Relaxed structures from a DFT study of a Si dangling bond (backed by three Si) near the interface of SiO2 on Si(001)

They can include metastable forms and reference structures, such as a clean host or a free molecule. Learned potentials proposed many of the starting structures, and made any amorphous part.

A reaction's end (H6O86Si166), relaxed in r2SCAN:
258
Lattice="12.1738 0 0 0 12.1738 0 -0.3008 0.1299 29.8115" pbc="T T T"
O 0.976 8.339 0.003
O 5.994 6.073 0.112
Si 9.377 11.257 0.128
O 3.748 1.431 0.165
Si 11.995 3.929 0.406
Si 2.473 8.937 0.412
O 10.441 10.098 0.485
Si 11.746 7.649 0.645
Si 7.127 10.569 0.635
Si 2.283 0.957 0.749
Si 5.263 1.933 0.676
Si 4.508 5.563 0.656
Si 7.486 6.611 0.689
Si 9.659 3.314 0.867
O 9.921 0.322 1
Si 2.33 10.953 1.728
Si 3.522 7.336 1.842
Si 6.103 0.089 1.907
Si 1.041 2.556 1.948
Si 12.119 5.764 1.89
Si 7.217 8.588 1.937
Si 10.916 9.414 1.927
Si 8.447 4.947 2.027
Si 4.821 3.735 2.076
Si 9.679 1.426 2.202
Si 1.731 6.611 3.224
Si 5.336 8.008 3.245
Si 0.504 10.403 3.189
Si 4.189 11.564 3.168
Si 2.905 3.137 3.311
Si 9.049 9.092 3.338
Si 7.816 0.699 3.408
Si 6.663 4.281 3.398
Si 10.286 5.559 3.354
Si 11.585 1.783 3.456
Si 1.121 8.52 4.536
Si 3.541 1.227 4.568
Si 5.999 6.17 4.639
Si 4.758 9.795 4.64
Si 10.879 3.686 4.683
Si 2.363 4.922 4.717
Si 9.66 7.327 4.749
Si 8.439 10.969 4.658
Si 12.119 12.111 4.73
Si 7.211 2.479 4.78
Si 1.776 0.605 6.022
Si 5.337 1.835 6.018
Si 0.52 4.304 6.043
Si 4.202 5.528 6.033
Si 11.517 7.965 6.02
Si 2.924 9.145 5.969
Si 6.601 10.37 6.014
Si 10.254 11.554 6.048
Si 9.07 3.075 6.071
Si 7.807 6.733 6.054
Si 9.668 1.231 7.396
Si 1.142 2.455 7.369
Si 4.776 3.676 7.379
Si 8.428 4.901 7.411
Si -0.073 6.131 7.392
Si 3.568 7.35 7.379
Si 7.205 8.554 7.407
Si 10.873 9.751 7.417
Si 2.355 10.959 7.379
Si 5.985 12.195 7.38
Si 7.823 0.638 8.735
Si 11.493 1.856 8.744
Si 2.957 3.077 8.739
Si 10.269 5.519 8.749
Si 1.751 6.724 8.749
Si 4.17 11.569 8.747
Si 6.599 4.271 8.758
Si 5.388 7.938 8.768
Si 9.04 9.139 8.774
Si 0.526 10.391 8.757
Si -0.077 0.051 10.118
Si 3.56 1.243 10.092
Si 7.23 2.458 10.116
Si 10.895 3.691 10.109
Si 2.371 4.897 10.113
Si 5.985 6.092 10.134
Si 9.635 7.301 10.138
Si 1.12 8.547 10.094
Si 4.783 9.763 10.119
Si 8.433 10.995 10.101
Si 5.389 1.843 11.448
Si 2.945 9.137 11.446
Si 1.744 0.66 11.484
Si 9.06 3.101 11.47
Si 0.565 4.276 11.475
Si 4.167 5.494 11.523
Si 7.812 6.676 11.512
Si 11.476 7.924 11.461
Si 6.608 10.395 11.465
Si 10.256 11.624 11.459
Si 9.678 1.296 12.826
Si -0.036 6.1 12.816
Si 7.185 8.547 12.793
Si 10.829 9.765 12.774
Si 2.33 10.96 12.774
Si 5.993 12.222 12.832
Si 1.184 2.482 12.896
Si 4.804 3.636 12.853
Si 8.443 4.863 12.924
Si 3.529 7.347 12.859
Si 8.988 9.195 14.127
Si 0.497 10.325 14.097
Si 4.138 11.551 14.139
Si 7.826 0.746 14.166
Si 11.494 1.902 14.218
Si 10.353 5.51 14.194
Si 5.37 7.978 14.173
Si 3.048 3.011 14.293
Si 6.575 4.224 14.286
Si 1.734 6.696 14.258
Si 9.719 7.401 15.447
Si 8.367 11.065 15.444
Si -0.101 12.154 15.429
Si 5.975 6.164 15.499
Si 3.588 1.101 15.637
Si 10.923 3.711 15.646
Si 2.504 4.891 15.609
Si 1.049 8.546 15.569
Si 4.772 9.781 15.561
Si 7.15 2.392 15.755
Si 7.942 6.59 16.663
Si 10.277 11.439 16.731
Si 1.774 0.105 16.82
Si 2.828 9.355 16.832
Si 6.44 10.926 16.788
Si 8.888 3.553 16.898
Si 0.684 4.323 16.936
Si 11.249 8.464 16.899
Si 5.539 1.049 17.007
Si 4.304 5.574 17.028
O 8.291 5.064 17.148
O 10.729 9.959 17.272
O 2.322 10.823 17.34
O 0.405 5.782 17.61
H 4.795 4.352 17.736
H 10.031 0.153 17.899
O 7.842 7.62 17.927
O 1.267 0.768 18.221
O 1.044 3.356 18.208
O 3.065 8.427 18.18
O 6.886 10.16 18.188
O 9.23 3.103 18.44
O 11.349 7.847 18.411
Si 4.141 7.302 18.666
Si 11.713 6.346 18.849
Si 7.026 8.677 18.827
O 10.372 5.47 18.994
O 5.533 8.078 18.985
Si 1.59 2.099 19.059
Si 4.616 1.356 19.21
O 3.201 2.195 19.257
Si 9.669 4.152 19.603
O 4.341 12.032 19.822
O 3.71 6.72 20.148
O 5.63 2.147 20.203
O 0.418 6.323 20.187
O 7.833 8.816 20.219
O 8.402 4.646 20.449
O 0.795 1.988 20.469
O 10.761 3.422 20.509
H 2.139 11.023 20.595
O 6.067 5.729 20.806
O 10.599 0.875 21.149
O 8.015 1.492 21.091
H 2.411 7.955 21.103
O 8.711 11.158 21.125
Si 3.471 11.399 21.059
Si 11.54 2.205 21.194
Si 4.702 6.363 21.401
Si 6.561 2.045 21.519
Si 7.27 4.938 21.537
Si 8.124 9.707 21.537
Si 9.115 0.448 21.653
Si 0.543 6.931 21.673
O 4.212 10.104 21.687
O 1.727 8.022 21.779
O 6.729 3.531 22.138
O 11.329 7.644 22.074
O 3.356 0.352 22.224
O 5.063 7.707 22.213
O 4.001 5.249 22.338
O 6.729 9.827 22.332
O 9.21 9.05 22.517
O 5.876 1.083 22.643
O 0.781 5.66 22.648
Si 5.24 9.266 22.597
O 11.773 2.658 22.731
O 7.777 5.858 22.772
Si 4.352 1.142 23.213
O 3.905 2.688 23.185
O 9.974 4.597 23.21
Si 10.396 8.245 23.231
O 9.034 0.524 23.273
Si 3.88 4.237 23.594
Si 10.994 3.524 23.856
Si 8.951 5.668 23.872
O 9.734 7.057 24.121
Si 1.077 5.3 24.186
O 11.292 9.166 24.231
O 4.983 9.441 24.198
O 2.457 4.493 24.307
O 11.314 0.274 24.468
Si 9.844 0.945 24.594
O 4.266 0.462 24.694
O 5.046 4.514 24.691
O 10.083 2.534 24.751
O -0.088 4.315 24.752
O 1.136 6.666 25.032
O 1.713 12.032 24.97
O 4.819 7.058 25.123
O 8.38 5.116 25.269
Si 5.446 8.512 25.448
O 7.072 8.507 25.598
Si 0.23 12.158 25.598
Si 11.181 9.384 25.841
Si 3.116 12.26 25.761
O 9.088 0.442 25.906
Si 4.953 5.63 25.862
O 9.594 9.444 26.108
O -0.232 10.764 26.304
Si 1.121 7.38 26.478
O 2.272 8.52 26.496
O 0.331 1.308 26.612
O 11.873 8.15 26.64
Si 8.075 9.271 26.628
O 3.312 10.993 26.727
O 2.944 1.369 26.77
Si 7.752 5.081 26.753
O 3.671 5.277 26.763
O 6.282 5.754 26.758
O 7.462 10.761 26.821
O 4.831 8.971 26.881
O 7.457 3.56 27.193
Si 8.288 12.101 27.194
Si 3.336 9.464 27.262
Si 1.602 1.982 27.392
O 1.795 3.555 27.619
O 1.384 6.219 27.595
O 7.278 1.043 27.755
Si 2.492 5.046 27.832
O 8.738 5.89 27.753
O 8.166 8.475 28.025
Si 7.284 2.522 28.416
O 9.343 11.737 28.367
Si 8.749 7.158 28.8
O 3.025 9.385 28.847
H 0.289 0.925 28.89
O 1.228 1.177 28.901
O 5.857 2.601 29.209
H 6.065 10.479 29.187
O 3.186 5.172 29.279
O 10.277 7.45 29.313
O 8.54 2.792 29.374

A reaction's end (H6O86Si166), relaxed in r2SCAN:
258
Lattice="12.1738 0 0 0 12.1738 0 -0.3008 0.1299 29.8115" pbc="T T T"
O 0.993 8.324 0
O 6.013 6.089 0.123
Si 9.376 11.276 0.105
O 3.829 1.428 0.205
Si 12.068 4.083 0.382
Si 2.475 8.974 0.444
O 10.453 10.142 0.491
Si 2.279 0.962 0.574
Si 7.137 10.588 0.639
Si 5.311 1.942 0.709
Si 4.542 5.559 0.68
Si 7.5 6.635 0.711
Si 11.742 7.695 0.676
Si 9.72 3.378 0.803
O 9.872 0.374 0.95
Si 2.344 11.014 1.712
Si 1.108 2.579 1.842
Si 3.536 7.348 1.837
Si 6.143 0.106 1.932
Si 7.231 8.616 1.946
Si 10.933 9.472 1.933
Si 8.483 4.966 2.019
Si 12.126 5.839 1.953
Si 4.861 3.744 2.102
Si 9.715 1.482 2.152
Si 1.762 6.651 3.25
Si 5.351 8.026 3.247
Si 0.538 10.444 3.183
Si 4.205 11.582 3.161
Si 2.915 3.163 3.285
Si 9.068 9.125 3.34
Si 7.865 0.747 3.4
Si 11.637 1.841 3.382
Si 6.703 4.305 3.405
Si 10.289 5.585 3.383
Si 1.146 8.564 4.543
Si 3.558 1.253 4.551
Si 6.027 6.194 4.64
Si 4.778 9.823 4.636
Si 10.905 3.699 4.674
Si 2.386 4.935 4.713
Si 8.473 11.011 4.653
Si -0.027 12.171 4.696
Si 7.238 2.503 4.788
Si 9.678 7.365 4.759
Si 1.798 0.635 6.011
Si 5.352 1.859 6.008
Si 0.542 4.324 6.04
Si 4.225 5.546 6.029
Si 11.544 7.993 6.021
Si 2.95 9.175 5.973
Si 6.627 10.401 6.002
Si 10.292 11.596 6.033
Si 9.099 3.096 6.073
Si 7.827 6.762 6.061
Si 6.002 0.046 7.372
Si 9.691 1.253 7.399
Si 1.163 2.477 7.368
Si 4.798 3.696 7.378
Si 8.453 4.923 7.41
Si -0.053 6.152 7.388
Si 3.589 7.37 7.374
Si 7.228 8.588 7.405
Si 10.901 9.787 7.408
Si 2.374 10.989 7.375
Si 7.84 0.659 8.731
Si 11.515 1.877 8.746
Si 2.977 3.097 8.738
Si 10.291 5.541 8.75
Si 1.773 6.743 8.745
Si 4.189 11.592 8.743
Si 6.622 4.291 8.755
Si 5.409 7.961 8.763
Si 9.065 9.17 8.767
Si 0.549 10.415 8.756
Si -0.059 0.071 10.12
Si 3.578 1.262 10.092
Si 7.248 2.477 10.115
Si 10.913 3.71 10.11
Si 2.389 4.916 10.112
Si 6.005 6.113 10.129
Si 9.655 7.326 10.132
Si 1.139 8.566 10.09
Si 4.799 9.784 10.116
Si 8.449 11.017 10.101
Si 5.407 1.859 11.449
Si 2.962 9.152 11.444
Si 1.763 0.675 11.485
Si 9.077 3.118 11.471
Si 0.583 4.292 11.476
Si 4.186 5.511 11.52
Si 7.831 6.696 11.507
Si 11.495 7.942 11.459
Si 6.624 10.41 11.464
Si 10.273 11.641 11.459
Si 6.007 0.061 12.834
Si 9.691 1.31 12.828
Si -0.021 6.117 12.815
Si 7.201 8.562 12.794
Si 10.844 9.78 12.773
Si 2.345 10.973 12.774
Si 1.199 2.497 12.896
Si 4.818 3.651 12.852
Si 8.458 4.88 12.922
Si 3.544 7.361 12.857
Si 9.003 9.207 14.13
Si 0.512 10.334 14.097
Si 4.151 11.562 14.141
Si 7.841 0.753 14.17
Si 11.509 1.912 14.217
Si 10.368 5.526 14.193
Si 5.385 7.989 14.172
Si 3.062 3.023 14.293
Si 6.589 4.236 14.284
Si 1.748 6.708 14.258
Si -0.091 12.162 15.427
Si 5.983 6.172 15.499
Si 9.731 7.412 15.452
Si 8.38 11.072 15.453
Si 3.596 1.11 15.639
Si 10.934 3.722 15.642
Si 2.512 4.9 15.612
Si 1.061 8.555 15.571
Si 4.784 9.79 15.562
Si 7.16 2.401 15.753
Si 7.95 6.595 16.661
Si 10.292 11.445 16.736
Si 1.779 0.11 16.821
Si 2.84 9.361 16.834
Si 6.45 10.928 16.796
Si 8.9 3.56 16.891
Si 0.691 4.328 16.938
Si 11.264 8.47 16.908
Si 5.549 1.054 17.004
Si 4.312 5.58 17.03
O 8.304 5.07 17.147
O 10.748 9.966 17.281
O 2.334 10.831 17.341
O 0.411 5.78 17.626
H 4.804 4.356 17.735
H 10.049 0.161 17.904
O 7.842 7.62 17.928
O 1.257 0.762 18.223
O 1.046 3.352 18.204
O 3.073 8.433 18.184
O 6.886 10.155 18.197
O 9.246 3.107 18.433
O 11.367 7.851 18.421
Si 4.139 7.301 18.675
Si 7.026 8.67 18.833
Si 11.718 6.347 18.861
O 10.371 5.481 19.011
O 5.534 8.071 19.004
Si 1.581 2.094 19.06
Si 4.611 1.346 19.199
O 3.193 2.18 19.258
Si 9.663 4.158 19.602
O 4.348 12.011 19.793
O 5.613 2.143 20.2
O 0.421 6.314 20.206
O 3.693 6.718 20.155
O 7.836 8.795 20.227
O 8.38 4.641 20.433
O 0.78 1.995 20.468
O 10.745 3.429 20.523
H 2.141 10.995 20.546
O 6.032 5.696 20.803
Si 3.465 11.383 21.024
O 10.585 0.869 21.127
O 7.997 1.469 21.061
H 2.385 7.967 21.129
O 8.712 11.138 21.105
Si 11.522 2.2 21.191
Si 4.681 6.35 21.408
Si 6.55 2.022 21.509
Si 7.248 4.916 21.524
Si 8.115 9.699 21.537
Si 9.103 0.433 21.628
Si 0.515 6.936 21.687
O 4.194 10.095 21.684
O 1.715 8.007 21.819
O 11.292 7.658 22.041
O 6.728 3.506 22.136
O 3.336 0.355 22.167
O 5.057 7.697 22.211
O 6.711 9.83 22.319
O 3.984 5.243 22.363
O 5.864 1.049 22.623
O 9.182 9.055 22.55
Si 5.228 9.259 22.59
O 11.739 2.637 22.737
O 0.713 5.692 22.707
O 7.746 5.848 22.755
O 9.008 0.509 23.245
Si 4.335 1.103 23.185
O 3.914 2.659 23.179
O 9.908 4.545 23.235
Si 10.37 8.223 23.226
Si 3.845 4.201 23.594
Si 10.941 3.477 23.867
Si 8.902 5.648 23.869
O 9.721 7.019 24.101
Si 1.028 5.235 24.208
O 11.294 9.091 24.247
O 4.979 9.432 24.195
O 2.398 4.418 24.271
O 11.255 0.191 24.474
O 4.231 0.376 24.638
Si 9.805 0.894 24.586
O 4.964 4.484 24.74
O 10.05 2.48 24.763
O -0.151 4.277 24.769
O 1.664 11.962 24.9
O 4.81 7.047 25.09
O 1.131 6.538 25.159
O 8.291 5.156 25.27
Si 5.432 8.499 25.444
O 7.054 8.482 25.617
Si 0.206 12.115 25.59
Si 3.063 12.184 25.699
Si 11.147 9.355 25.845
O 9.004 0.402 25.871
Si 4.889 5.64 25.865
O 9.561 9.432 26.09
O -0.226 10.698 26.297
Si 1.037 7.322 26.539
O 0.326 1.258 26.564
Si 8.049 9.269 26.639
O 3.229 10.87 26.622
O 2.924 1.271 26.714
O 3.531 5.398 26.73
O 11.807 8.09 26.672
O 2.258 8.332 26.685
Si 7.689 5.097 26.764
O 6.19 5.729 26.803
O 7.411 10.748 26.827
O 4.804 8.917 26.884
O 7.43 3.565 27.176
Si 8.25 12.087 27.192
Si 3.319 9.412 27.297
Si 1.588 1.809 27.463
O 1.846 3.439 27.596
O 1.204 6.027 27.731
O 7.282 1.051 27.78
O 8.687 5.911 27.753
Si 2.542 4.866 27.864
O 8.173 8.492 28.042
O 9.323 11.698 28.333
Si 7.309 2.541 28.418
H 0.457 5.677 28.362
Si 8.746 7.172 28.817
O 1.307 1.116 28.886
O 3.047 9.424 28.884
H 6.044 10.497 29.211
O 5.915 2.638 29.255
O 8.601 2.858 29.315
O 3.24 5.117 29.275
O 10.289 7.448 29.321

A reaction's end (H6O86Si166), relaxed in r2SCAN:
258
Lattice="12.1738 0 0 0 12.1738 0 -0.3008 0.1299 29.8115" pbc="T T T"
O 0.973 8.328 0.002
O 5.979 6.071 0.102
Si 9.363 11.251 0.11
O 3.817 1.39 0.214
Si 2.469 8.95 0.405
Si 2.266 0.926 0.541
O 10.423 10.093 0.48
Si 4.49 5.554 0.639
Si 11.734 7.679 0.633
Si 7.118 10.567 0.63
Si 5.296 1.923 0.699
Si 11.915 3.91 0.735
Si 7.467 6.619 0.673
Si 9.565 3.287 0.893
O 9.879 0.311 1.006
Si 2.329 10.983 1.681
Si 3.524 7.342 1.825
Si 6.119 0.081 1.926
Si 7.208 8.59 1.933
Si 10.913 9.434 1.924
Si 1.12 2.435 1.952
Si 8.42 4.968 2.036
Si 12.107 5.87 1.985
Si 4.827 3.738 2.071
Si 9.666 1.397 2.216
Si 4.179 11.562 3.148
Si 5.33 8.011 3.243
Si 0.521 10.418 3.165
Si 2.925 3.142 3.317
Si 1.77 6.643 3.261
Si 9.045 9.095 3.332
Si 7.81 0.691 3.435
Si 6.649 4.287 3.412
Si 10.252 5.556 3.389
Si 11.585 1.783 3.451
Si 1.129 8.551 4.546
Si 3.549 1.221 4.565
Si 5.997 6.181 4.645
Si 4.755 9.806 4.63
Si 10.879 3.679 4.697
Si 2.369 4.919 4.724
Si 8.446 10.963 4.672
Si -0.044 12.111 4.724
Si 7.209 2.484 4.79
Si 9.657 7.346 4.762
Si 1.783 0.611 6.021
Si 5.335 1.836 6.023
Si 0.524 4.307 6.049
Si 4.205 5.53 6.042
Si 11.526 7.973 6.023
Si 2.934 9.158 5.976
Si 6.598 10.371 6.013
Si 10.265 11.559 6.05
Si 9.067 3.074 6.083
Si 7.805 6.738 6.062
Si 9.672 1.231 7.402
Si 1.145 2.457 7.372
Si 4.779 3.678 7.386
Si 8.432 4.906 7.418
Si -0.07 6.137 7.395
Si 3.57 7.356 7.382
Si 7.208 8.562 7.412
Si 10.882 9.758 7.422
Si 2.36 10.967 7.384
Si 5.988 12.197 7.382
Si 7.825 0.64 8.738
Si 11.496 1.859 8.748
Si 2.959 3.08 8.744
Si 6.602 4.274 8.762
Si 10.273 5.525 8.754
Si 1.756 6.728 8.752
Si 5.392 7.941 8.771
Si 9.045 9.147 8.776
Si 0.533 10.396 8.763
Si 4.174 11.574 8.752
Si -0.073 0.055 10.123
Si 3.563 1.247 10.097
Si 7.234 2.46 10.119
Si 10.899 3.695 10.112
Si 2.375 4.901 10.117
Si 5.989 6.095 10.137
Si 9.639 7.308 10.14
Si 1.126 8.55 10.098
Si 4.787 9.767 10.122
Si 8.436 10.999 10.106
Si 2.95 9.139 11.449
Si 1.748 0.663 11.488
Si 5.393 1.847 11.452
Si 9.064 3.105 11.472
Si 0.569 4.279 11.479
Si 4.171 5.497 11.526
Si 7.816 6.681 11.514
Si 11.481 7.928 11.464
Si 6.612 10.398 11.469
Si 10.26 11.628 11.462
Si 9.681 1.3 12.829
Si -0.032 6.104 12.818
Si 7.189 8.55 12.796
Si 10.833 9.769 12.776
Si 2.334 10.963 12.776
Si 5.997 12.225 12.836
Si 1.188 2.486 12.899
Si 4.809 3.64 12.857
Si 8.447 4.867 12.925
Si 3.534 7.349 12.862
Si 8.991 9.199 14.129
Si 0.501 10.326 14.098
Si 4.142 11.553 14.142
Si 7.83 0.749 14.169
Si 11.498 1.905 14.22
Si 10.357 5.513 14.195
Si 5.375 7.98 14.176
Si 3.053 3.013 14.295
Si 6.58 4.227 14.289
Si 1.738 6.698 14.26
Si 9.722 7.404 15.448
Si 8.37 11.068 15.446
Si -0.098 12.155 15.428
Si 5.979 6.166 15.502
Si 3.593 1.103 15.639
Si 10.926 3.714 15.647
Si 2.508 4.892 15.612
Si 1.052 8.548 15.57
Si 4.776 9.784 15.563
Si 7.154 2.394 15.758
Si 7.945 6.592 16.665
Si 10.281 11.442 16.732
Si 1.775 0.107 16.819
Si 2.831 9.357 16.833
Si 6.444 10.929 16.791
Si 8.894 3.555 16.9
Si 0.686 4.326 16.938
Si 11.252 8.466 16.9
Si 5.542 1.051 17.009
Si 4.307 5.575 17.03
O 8.295 5.065 17.147
O 10.734 9.962 17.27
O 2.323 10.826 17.337
O 0.406 5.787 17.605
H 4.798 4.352 17.735
H 10.038 0.156 17.901
O 7.848 7.624 17.926
O 1.262 0.771 18.215
O 1.042 3.359 18.208
O 3.066 8.427 18.178
O 6.892 10.162 18.188
O 9.24 3.103 18.439
O 11.351 7.848 18.41
Si 4.142 7.304 18.667
Si 7.03 8.678 18.829
Si 11.718 6.348 18.85
O 10.379 5.47 18.996
O 5.536 8.08 18.977
Si 1.587 2.1 19.059
Si 4.612 1.353 19.21
O 3.199 2.194 19.248
Si 9.676 4.153 19.606
O 4.336 12.026 19.809
O 3.713 6.721 20.145
O 5.623 2.147 20.201
O 0.432 6.328 20.181
O 7.834 8.814 20.221
O 8.403 4.644 20.444
O 0.794 1.986 20.467
O 10.767 3.424 20.512
H 2.139 11.011 20.585
O 6.067 5.722 20.8
O 10.594 0.877 21.141
O 8.005 1.48 21.075
H 2.411 7.962 21.108
O 8.718 11.151 21.122
Si 3.468 11.394 21.053
Si 11.541 2.202 21.197
Si 4.705 6.36 21.4
Si 6.557 2.036 21.517
Si 7.269 4.931 21.533
Si 8.126 9.705 21.54
Si 9.112 0.446 21.647
Si 0.544 6.933 21.671
O 4.213 10.102 21.68
O 1.729 8.024 21.785
O 6.733 3.523 22.132
O 11.325 7.645 22.056
O 3.351 0.356 22.206
O 5.071 7.705 22.205
O 4.002 5.248 22.333
O 6.728 9.831 22.33
O 9.205 9.042 22.522
O 5.868 1.076 22.638
O 0.775 5.661 22.645
Si 5.24 9.266 22.594
O 11.777 2.65 22.734
O 7.777 5.85 22.768
Si 4.342 1.137 23.209
O 3.904 2.687 23.17
O 9.967 4.575 23.204
Si 10.399 8.238 23.225
O 9.024 0.534 23.263
Si 3.876 4.232 23.588
Si 10.995 3.512 23.86
Si 8.955 5.656 23.862
O 9.742 7.041 24.109
Si 1.073 5.3 24.183
O 11.296 9.15 24.225
O 4.979 9.434 24.193
O 2.454 4.494 24.297
O 11.296 0.24 24.459
Si 9.844 0.933 24.589
O 4.249 0.453 24.682
O -0.097 4.322 24.749
O 5.044 4.51 24.683
O 10.086 2.522 24.754
O 1.139 6.665 25.029
O 1.698 11.997 24.96
O 4.803 7.053 25.126
O 8.384 5.115 25.265
Si 5.434 8.506 25.447
O 7.061 8.491 25.596
Si 0.221 12.161 25.604
Si 11.181 9.381 25.835
Si 3.088 12.277 25.758
O 9.059 0.437 25.888
Si 4.944 5.622 25.858
O 9.586 9.427 26.091
O -0.244 10.755 26.3
Si 1.118 7.377 26.478
O 2.262 8.522 26.5
O 0.314 1.322 26.562
O 11.864 8.137 26.638
Si 8.071 9.262 26.612
O 2.912 1.396 26.729
Si 7.746 5.076 26.742
O 3.313 11.005 26.726
O 3.673 5.258 26.767
O 6.278 5.75 26.75
O 7.45 10.748 26.809
O 4.82 8.973 26.877
O 7.453 3.553 27.18
Si 8.274 12.091 27.178
Si 3.325 9.479 27.252
Si 1.558 1.93 27.454
O 1.75 3.551 27.611
O 1.381 6.21 27.592
O 7.27 1.035 27.752
Si 2.475 5.009 27.812
O 8.733 5.873 27.758
O 8.169 8.469 28.016
Si 7.285 2.515 28.399
O 9.321 11.722 28.355
Si 8.739 7.152 28.788
O 3.021 9.385 28.842
O 1.273 1.215 28.883
H -0.155 4.276 29.138
O 5.893 2.609 29.239
H 6.028 10.479 29.199
O 8.563 2.798 29.343
O 3.159 5.156 29.276
O 10.27 7.424 29.32
